Relaxed crystal structures

Ca3SnTe4 (Pm-3m), relaxed in r2SCAN+rVV10:
{"group": "Pm-3m", "cell": {"a": 6.346}, "sites": [["Sn", "1a", 0, 0, 0], ["Ca", "3c", 0, 0.5, 0.5], ["Te", "1b", 0.5, 0.5, 0.5], ["Te", "3d", 0.5, 0, 0]]}

Ca4SnTe5 (R-3m), relaxed in r2SCAN+rVV10:
{"group": "R-3m", "cell": {"a": 4.488, "c": 55.224}, "sites": [["Sn", "3a", 0, 0, 0], ["Ca", "6c", 0, 0, 0.1998], ["Ca", "6c", 0, 0, 0.4006], ["Te", "6c", 0, 0, 0.1003], ["Te", "6c", 0, 0, 0.2995], ["Te", "3b", 0, 0, 0.5]]}

Li2BeSnTe4 (I-4), relaxed in r2SCAN+rVV10:
{"group": "I-4", "cell": {"a": 6.325, "c": 11.679}, "sites": [["Li", "2a", 0, 0, 0], ["Sn", "2b", 0, 0, 0.5], ["Li", "2c", 0, 0.5, 0.25], ["Be", "2d", 0, 0.5, 0.75], ["Te", "8g", 0.2678, 0.2287, 0.1373]]}

Li2MgSnTe4 (I-4), relaxed in r2SCAN+rVV10:
{"group": "I-4", "cell": {"a": 6.46, "c": 12.44}, "sites": [["Li", "2a", 0, 0, 0], ["Sn", "2b", 0, 0, 0.5], ["Li", "2c", 0, 0.5, 0.25], ["Mg", "2d", 0, 0.5, 0.75], ["Te", "8g", 0.2479, 0.2556, 0.1268]]}

Ta4W3Sn (Im-3m), relaxed in r2SCAN+rVV10:
{"group": "Im-3m", "cell": {"a": 6.507}, "sites": [["Sn", "2a", 0, 0, 0], ["W", "6b", 0, 0.5, 0.5], ["Ta", "8c", 0.25, 0.25, 0.25]]}

Mg2SnTe4 (I-4), relaxed in r2SCAN+rVV10:
{"group": "I-4", "cell": {"a": 6.244, "c": 12.44}, "sites": [["Mg", "2a", 0, 0, 0], ["Sn", "2b", 0, 0, 0.5], ["Mg", "2d", 0, 0.5, 0.75], ["Te", "8g", 0.2302, 0.2767, 0.1368]]}

Li2BeSnTe4 (Pc), relaxed in r2SCAN+rVV10:
{"group": "Pn", "cell": {"a": 8.9, "b": 7.391, "c": 7.128, "beta": 89.59}, "sites": [["Sn", "2a", 0.125, 0.8262, 0], ["Be", "2a", 0.3722, 0.3235, -0.0004], ["Li", "2a", 0.119, 0.1613, 0.4998], ["Li", "2a", 0.3758, 0.6603, 0.4956], ["Te", "2a", 0.1432, 0.1824, 0.8827], ["Te", "2a", 0.1069, 0.8083, 0.389], ["Te", "2a", 0.376, 0.6356, 0.881], ["Te", "2a", 0.3694, 0.3202, 0.3449]]}

Li2BeSnTe4 (Pm), relaxed in r2SCAN+rVV10:
{"group": "Pm", "cell": {"a": 7.822, "b": 4.006, "c": 6.964, "beta": 86.98}, "sites": [["Sn", "1a", 0, 0, 0], ["Li", "1b", 0.498, 0.5, 0.0518], ["Be", "1b", 0.2237, 0.5, 0.4525], ["Li", "1a", 0.7087, 0, 0.4613], ["Te", "1a", 0.3819, 0, 0.3534], ["Te", "1b", 0.9407, 0.5, 0.3176], ["Te", "1a", 0.6843, 0, 0.8447], ["Te", "1b", 0.2165, 0.5, 0.8095]]}

Li2MgSnTe4 (Pm), relaxed in r2SCAN+rVV10:
{"group": "Pm", "cell": {"a": 7.991, "b": 4.097, "c": 7.362, "beta": 87.78}, "sites": [["Sn", "1a", 0, 0, 0], ["Li", "1b", 0.5212, 0.5, 0.0568], ["Mg", "1b", 0.2409, 0.5, 0.4565], ["Li", "1a", 0.7291, 0, 0.4685], ["Te", "1a", 0.4297, 0, 0.3225], ["Te", "1b", 0.9301, 0.5, 0.2937], ["Te", "1a", 0.6974, 0, 0.8329], ["Te", "1b", 0.2215, 0.5, 0.8414]]}

Li2BeSnTe4 (I-42m), relaxed in r2SCAN+rVV10:
{"group": "I-42m", "cell": {"a": 5.965, "c": 12.961}, "sites": [["Be", "2a", 0, 0, 0], ["Sn", "2b", 0, 0, 0.5], ["Li", "4d", 0, 0.5, 0.25], ["Te", "8i", 0.227, 0.227, 0.1203]]}
